Relaxed point defects in SrBeS2 (I-42d)

Each is one defect in a periodic cell, named by the atoms that it adds and removes. Nearby atoms may have rearranged, and its site needn't be the most stable one. Unless it was free, the lattice is the bulk crystal's, which may come from another functional.

One S vacancy (Be12S23Sr12, charge +2), loosely relaxed in r2SCAN:
47
Lattice="-6.5419 0 7.5693 -6.5419 0 -7.5693 -3.2709 -9.8128 -3.7847" pbc="T T T"
S -11.5 -8.805 -8.53
S -8.026 -4.249 -8.397
Be -9.821 -9.754 -7.651
Sr -6.487 -6.52 -7.166
S -8.865 -8.193 -6.605
Sr -6.557 -3.169 -5.772
Be -9.842 -6.571 -5.643
S -4.985 -0.703 -5.121
S -4.971 -7.558 -4.733
S -8.19 -5.559 -4.718
S -11.579 -7.589 -4.647
Be -12.891 -6.229 -3.938
Sr -9.723 -3.228 -3.871
Sr -3.347 -3.287 -3.793
Be -6.574 -6.561 -3.75
S -7.41 -1.667 -2.965
S -7.609 -8.183 -2.853
S -12.036 -4.729 -2.948
S -5.539 -4.999 -2.789
Sr -9.752 -0.027 -2.257
Sr -9.892 -6.529 -1.955
Be -6.592 -9.801 -1.94
Be -6.522 -3.332 -1.921
Be -13.052 -3.174 -1.883
Sr -3.307 -0.023 -1.755
Sr -3.242 -6.484 -1.643
S -11.602 -8.759 -0.957
S -8.228 -4.251 -1.026
S -4.896 -2.354 -0.968
S -11.364 -2.22 -0.981
Sr -6.595 -6.523 -0.228
Be -9.864 -9.785 -0.022
Be -9.796 -3.284 -0.008
Be -3.234 -3.29 -0.002
Sr -6.561 -0.079 -0.024
S -8.861 -8.164 0.946
S -4.272 -4.986 0.902
S -2.304 -1.58 0.887
S -8.729 -1.779 1.045
S -10.725 -4.847 1.081
Be -9.837 -6.597 1.983
Sr -6.492 -3.357 1.99
Be -9.587 -0.317 2.082
S -4.961 -0.979 2.802
S -8.302 -5.834 3.283
Sr -9.806 -9.805 3.615
S -7.585 -1.593 4.739

One S vacancy (Be12S23Sr12), relaxed in r2SCAN:
47
Lattice="-6.5419 0 7.5693 -6.5419 0 -7.5693 -3.2709 -9.8128 -3.7847" pbc="T T T"
S -11.459 -8.814 -8.498
S -8.224 -4.26 -8.402
Sr -6.448 -6.455 -7.374
S -8.831 -8.158 -6.639
Sr -6.706 -3.12 -5.794
Be -9.823 -6.492 -5.61
S -4.906 -0.853 -4.954
S -11.548 -7.567 -4.781
S -4.913 -7.537 -4.729
S -8.142 -5.539 -4.67
Sr -9.73 -9.716 -3.972
Be -6.526 -0.019 -3.883
Sr -16.12 -9.687 -3.816
Be -6.53 -6.572 -3.7
Sr -10.008 -3.447 -3.692
Sr -3.481 -3.364 -3.711
Be -13.138 -6.815 -3.563
S -7.498 -1.833 -3.102
S -7.556 -8.167 -2.819
S -5.533 -5.113 -2.561
S -12.138 -5.2 -2.54
Be -13.127 -9.531 -2.118
Sr -9.711 -0.106 -2.117
Be -6.524 -9.779 -1.97
Sr -3.128 -0.036 -2.04
Sr -3.054 -6.646 -1.859
Be -13.141 -3.405 -1.903
Be -6.55 -3.351 -1.901
Sr -9.722 -6.611 -1.651
S -11.505 -2.31 -1.06
S -4.915 -2.264 -1.058
S -11.527 -8.792 -0.9
S -8.176 -4.222 -0.812
Be -3.303 -3.17 0.012
Be -9.85 -3.142 -0.001
Sr -6.409 -6.499 0.149
S -2.256 -1.408 0.65
S -8.868 -1.346 0.643
S -8.83 -8.205 0.961
S -10.769 -4.724 1.164
S -4.284 -4.714 1.171
Sr -6.769 -3.158 1.819
Be -9.801 -6.522 1.997
S -4.866 -1.021 2.778
S -8.197 -5.666 3.06
Be -6.541 -0.064 3.711
S -7.55 -1.846 4.477

One S vacancy (Be12S23Sr12, charge +1, atomic moments summing to 0.3 μB), relaxed in r2SCAN:
47
Lattice="-6.5419 0 7.5693 -6.5419 0 -7.5693 -3.2709 -9.8128 -3.7847" pbc="T T T"
S -11.449 -8.82 -8.521
S -8.184 -4.246 -8.405
Sr -6.481 -6.459 -7.3
S -8.842 -8.181 -6.626
Sr -6.698 -3.14 -5.798
Be -9.827 -6.509 -5.634
S -4.915 -0.887 -4.945
S -11.592 -7.549 -4.788
S -4.922 -7.532 -4.723
S -8.149 -5.557 -4.7
Sr -9.739 -9.725 -3.979
Be -6.535 -0.007 -3.862
Sr -16.205 -9.712 -3.808
Be -12.995 -6.425 -3.785
Sr -9.936 -3.415 -3.754
Be -6.547 -6.572 -3.709
Sr -3.475 -3.344 -3.7
S -7.486 -1.802 -3.082
S -7.57 -8.166 -2.813
S -12.091 -5.072 -2.577
S -5.548 -5.087 -2.609
Sr -9.741 -0.109 -2.18
Be -6.54 -9.784 -1.961
Be -13.131 -3.317 -1.892
Be -6.556 -3.346 -1.903
Sr -3.155 -0.043 -1.947
Sr -3.138 -6.57 -1.794
Sr -9.758 -6.617 -1.67
S -11.491 -2.275 -1.02
S -4.925 -2.281 -1.035
S -11.569 -8.805 -0.876
S -8.193 -4.244 -0.859
Sr -6.446 -6.522 0.039
Be -9.852 -3.202 -0.013
Be -3.295 -3.194 0.004
S -8.81 -1.448 0.663
S -2.276 -1.442 0.697
S -8.842 -8.192 0.963
S -10.766 -4.757 1.145
S -4.279 -4.777 1.102
Sr -6.708 -3.175 1.835
Be -9.692 -0.111 1.903
Be -9.813 -6.539 1.979
S -4.873 -1.012 2.801
S -8.223 -5.631 3.068
Be -6.54 -0.054 3.737
S -7.557 -1.798 4.507
